Relaxed structures: Pmc21 ScAlN2(110) [wurtzite (10-10)] on Fd-3m Si(110)

2 cells of ScAlN2(110) on 3 of Si(110), with [1-10] along [1-1-2]; the film is strained by −2.0% and −4.7% in the plane and +3.7% along its normal. The learned potential PET-MAD placed the film on the substrate, for up to three pairs of terminations. DFT then relaxed up to 6 Å on each side of the interface, with the rest of the substrate held and the rest of the film rigid, and the same atoms of each slab alone.

The interface (28 Al, 6 H, 56 N, 28 Sc and 72 Si atoms), relaxed in r2SCAN+rVV10:
190
Lattice="3.8403 5.431 0 -7.6806 5.431 0 0 0 57.6" pbc="T T F"
H 0.008 2.223 7.138
H -5.749 4.58 7.138
H -1.909 4.58 7.138
H 1.932 4.58 7.138
H -3.832 7.654 7.138
H 0.008 7.654 7.138
Si 0.008 1.355 8.354
Si -5.753 5.451 8.353
Si -1.913 5.451 8.353
Si 1.927 5.451 8.353
Si -3.832 6.786 8.354
Si 0.008 6.786 8.354
Si -3.835 2.723 10.254
Si 0.006 2.723 10.254
Si -5.754 4.077 10.253
Si -1.914 4.077 10.253
Si 1.927 4.077 10.253
Si -3.835 8.154 10.254
Si 0.004 1.359 12.166
Si -5.758 5.435 12.168
Si -1.918 5.435 12.168
Si 1.922 5.435 12.168
Si -3.836 6.79 12.166
Si 0.004 6.79 12.166
Si -3.84 2.716 14.081
Si 0 2.716 14.081
Si -5.76 4.073 14.081
Si -1.92 4.073 14.081
Si 1.92 4.073 14.081
Si -3.84 8.146 14.081
Si 0 1.358 16.001
Si -5.76 5.431 16.001
Si -1.92 5.431 16.001
Si 1.92 5.431 16.001
Si -3.84 6.789 16.001
Si 0 6.789 16.001
Si -3.84 2.716 17.921
Si 0 2.716 17.921
Si -5.76 4.073 17.921
Si -1.92 4.073 17.921
Si 1.92 4.073 17.921
Si -3.84 8.146 17.921
Si 0 1.358 19.842
Si -5.76 5.431 19.842
Si -1.92 5.431 19.842
Si 1.92 5.431 19.842
Si -3.84 6.789 19.842
Si 0 6.789 19.842
Si -3.84 2.716 21.762
Si 0 2.716 21.762
Si -5.76 4.073 21.762
Si -1.92 4.073 21.762
Si 1.92 4.073 21.762
Si -3.84 8.146 21.762
Si 0 1.358 23.682
Si -5.76 5.431 23.682
Si -1.92 5.431 23.682
Si 1.92 5.431 23.682
Si -3.84 6.789 23.682
Si 0 6.789 23.682
Si -0.04 2.808 25.48
Si 1.924 4.004 25.521
Si -3.802 2.734 25.642
Si -1.938 9.393 25.571
Si -1.939 4.187 25.694
Si -3.866 8.044 25.685
Si 0.023 1.211 27.101
Si 1.888 5.446 27.303
Si -5.836 5.21 27.515
Si -1.841 5.575 27.721
Si -4.004 6.666 27.695
Si 0.096 6.917 27.654
Si -0.014 2.033 29.198
Si 2.598 4.655 29.323
Si -1.35 4.023 29.432
Si -5.189 7.744 29.484
Si -2.825 9.53 29.518
Si -3.319 2.731 29.698
Sc -2.949 6.202 30.979
N -1.059 4.652 31.122
Sc 0.829 3.511 31.179
N -6.38 4.72 31.225
N -4.833 7.335 31.198
Al -1.197 0.846 31.27
N -2.703 2.019 31.281
Al -4.948 3.521 31.396
N 0.083 1.839 32.227
N -3.682 4.662 32.17
Al -6.009 6.257 32.215
Al -2.165 3.551 32.282
Sc -0.102 6.182 32.319
Sc -3.928 8.961 32.255
N -1.88 7.459 32.367
N 1.931 4.807 32.466
N -5.717 6.144 34.137
Sc -0.066 2.204 34.202
N -1.879 3.425 34.156
Sc -3.914 4.963 34.176
Al 1.752 5.028 34.337
N 0.252 6.207 34.346
Al -2.074 7.724 34.292
N -3.558 8.903 34.29
N -0.79 0.594 35.188
Al -3.055 2.315 35.23
N -4.645 3.337 35.159
Al -6.875 5.006 35.215
Sc -1.005 4.981 35.349
Sc -4.834 7.708 35.329
N 1.09 3.556 35.399
N -2.753 6.274 35.386
Sc -0.95 0.981 37.185
N -2.756 2.206 37.152
Sc -4.791 3.696 37.185
N -6.596 4.922 37.152
Al 0.895 3.801 37.293
N -0.594 4.968 37.345
Al -2.945 6.517 37.293
N -4.435 7.683 37.345
N 2.174 4.8 38.176
Al -0.072 6.503 38.23
N -1.666 7.515 38.176
Al -3.912 9.218 38.23
Sc -1.872 3.751 38.335
Sc -5.712 6.467 38.335
N 0.205 2.331 38.37
N -3.635 5.046 38.37
Sc 1.969 5.11 40.189
N 0.164 6.335 40.156
Sc -1.871 7.825 40.189
N -3.676 9.051 40.156
Al -0.026 2.499 40.297
N -1.515 3.666 40.349
Al -3.866 5.215 40.297
N -5.355 6.381 40.349
N 1.254 3.498 41.18
Al -0.992 5.201 41.234
N -2.587 6.213 41.18
Al -4.832 7.916 41.234
Sc -2.792 2.449 41.339
Sc -6.633 5.165 41.339
N -0.715 1.029 41.373
N -4.556 3.744 41.373
Sc 1.049 3.808 43.193
N -0.757 5.033 43.16
Sc -2.791 6.523 43.193
N -4.597 7.749 43.16
Al -0.946 1.197 43.301
Al -4.787 3.913 43.301
N -2.436 2.364 43.353
N -6.276 5.079 43.353
N 0.333 2.196 44.184
Al -1.913 3.899 44.238
N -3.507 4.911 44.184
Al -5.753 6.614 44.238
Sc 0.127 6.578 44.343
Sc -3.713 9.294 44.343
N 2.204 5.158 44.378
N -1.636 7.873 44.378
N -1.627 3.799 46.137
N -5.467 6.515 46.137
Sc 0.185 2.571 46.187
Sc -3.655 5.286 46.187
Al 2.022 5.378 46.316
Al -1.818 8.094 46.316
N 0.517 6.546 46.373
N -3.323 9.261 46.373
N -0.545 0.976 47.184
Al -2.787 2.69 47.184
N -4.385 3.691 47.184
Al -6.627 5.405 47.184
Sc -0.755 5.305 47.329
Sc -4.596 8.02 47.329
N 1.349 3.912 47.383
N -2.491 6.627 47.383
N -2.477 2.618 49.119
N -6.318 5.334 49.119
Sc -0.703 1.35 49.238
Sc -4.543 4.066 49.238
Al 1.159 4.106 49.368
N -0.364 5.246 49.375
Al -2.682 6.822 49.368
N -4.204 7.961 49.375
Al 0.081 6.922 49.841
Al -3.759 9.638 49.841
N 2.445 5.146 50.204
N -1.396 7.862 50.204
N 0.521 2.62 50.308
N -3.319 5.335 50.308
Sc -1.672 4.108 50.399
Sc -5.512 6.823 50.399

The strained slab of Pmc21 ScAlN2(110) [wurtzite (10-10)] alone (28 Al, 56 N and 28 Sc atoms), relaxed in r2SCAN+rVV10:
112
Lattice="3.8403 5.431 0 -7.6806 5.431 0 0 0 33.6" pbc="T T F"
Sc 0.684 3.373 7.166
Sc -3.15 6.082 7.167
N -0.997 4.491 7.279
N -4.832 7.2 7.276
N 1.099 7.269 7.365
N -2.757 9.993 7.37
Al 2.482 6.188 7.709
Al -1.373 8.913 7.71
N 0.067 1.747 8.181
Al -2.204 3.401 8.2
N -3.777 4.456 8.178
Al -6.043 6.122 8.203
Sc -0.221 6.084 8.331
Sc -4.068 8.793 8.333
N 1.839 4.608 8.449
N -2 7.327 8.447
Sc -0.131 2.103 10.221
N -1.95 3.293 10.181
Sc -3.97 4.816 10.219
N -5.788 6.008 10.181
Al 1.663 4.886 10.38
N 0.19 6.056 10.388
Al -2.176 7.601 10.379
N -3.65 8.77 10.389
N 2.971 5.917 11.19
Al 0.73 7.604 11.247
N -0.869 8.633 11.191
Al -3.11 10.319 11.247
N 1.006 3.416 11.43
Sc -1.08 4.843 11.372
N -2.834 6.131 11.429
Sc -4.92 7.558 11.373
Sc -1.032 0.839 13.221
N -2.837 2.065 13.187
Sc -4.872 3.555 13.221
N -6.677 4.78 13.187
Al 0.814 3.66 13.328
Al -3.027 6.375 13.328
N -0.676 4.827 13.38
N -4.516 7.542 13.38
N 2.093 4.658 14.212
N -1.747 7.374 14.212
Al -0.153 6.361 14.265
Al -3.993 9.077 14.265
N 0.124 2.189 14.405
Sc -1.953 3.61 14.371
N -3.716 4.905 14.405
Sc -5.793 6.325 14.371
Sc 1.888 4.968 16.225
N 0.083 6.194 16.191
Sc -1.952 7.684 16.225
N -3.758 8.909 16.191
Al -0.107 2.358 16.332
Al -3.947 5.073 16.332
N -1.596 3.524 16.384
N -5.437 6.24 16.384
N 1.172 3.356 17.216
N -2.668 6.072 17.216
Al -1.073 5.059 17.269
Al -4.914 7.775 17.269
N -0.797 0.887 17.409
Sc -2.874 2.308 17.375
N -4.637 3.603 17.409
Sc -6.714 5.023 17.375
Sc 0.968 3.666 19.229
N -0.838 4.892 19.195
Sc -2.873 6.382 19.229
N -4.678 7.608 19.195
Al -1.028 1.056 19.336
Al -4.868 3.771 19.336
N -2.517 2.223 19.389
N -6.357 4.938 19.389
N 0.252 2.054 20.22
N -3.589 4.77 20.22
Al -1.994 3.757 20.273
Al -5.834 6.473 20.273
N 2.123 5.016 20.413
Sc 0.046 6.437 20.379
N -1.717 7.732 20.413
Sc -3.794 9.152 20.379
Sc 0.104 2.429 22.223
N -1.708 3.658 22.172
Sc -3.736 5.145 22.223
N -5.549 6.373 22.172
Al 1.941 5.237 22.352
N 0.436 6.404 22.408
Al -1.9 7.952 22.352
N -3.405 9.12 22.408
N -0.626 0.834 23.219
Al -2.868 2.548 23.22
N -4.467 3.55 23.219
Al -6.708 5.264 23.22
N 1.268 3.77 23.418
Sc -0.837 5.163 23.364
N -2.573 6.486 23.418
Sc -4.677 7.879 23.364
N -2.559 2.477 25.154
N -6.399 5.192 25.154
Sc -0.784 1.209 25.273
Sc -4.624 3.924 25.273
Al 1.077 3.965 25.403
N -0.445 5.104 25.411
Al -2.763 6.681 25.403
N -4.285 7.82 25.411
Al 0 6.781 25.876
Al -3.84 9.496 25.876
N 2.363 5.005 26.24
N -1.477 7.72 26.24
N 0.44 2.479 26.343
N -3.4 5.194 26.343
Sc -1.753 3.967 26.434
Sc -5.594 6.682 26.434
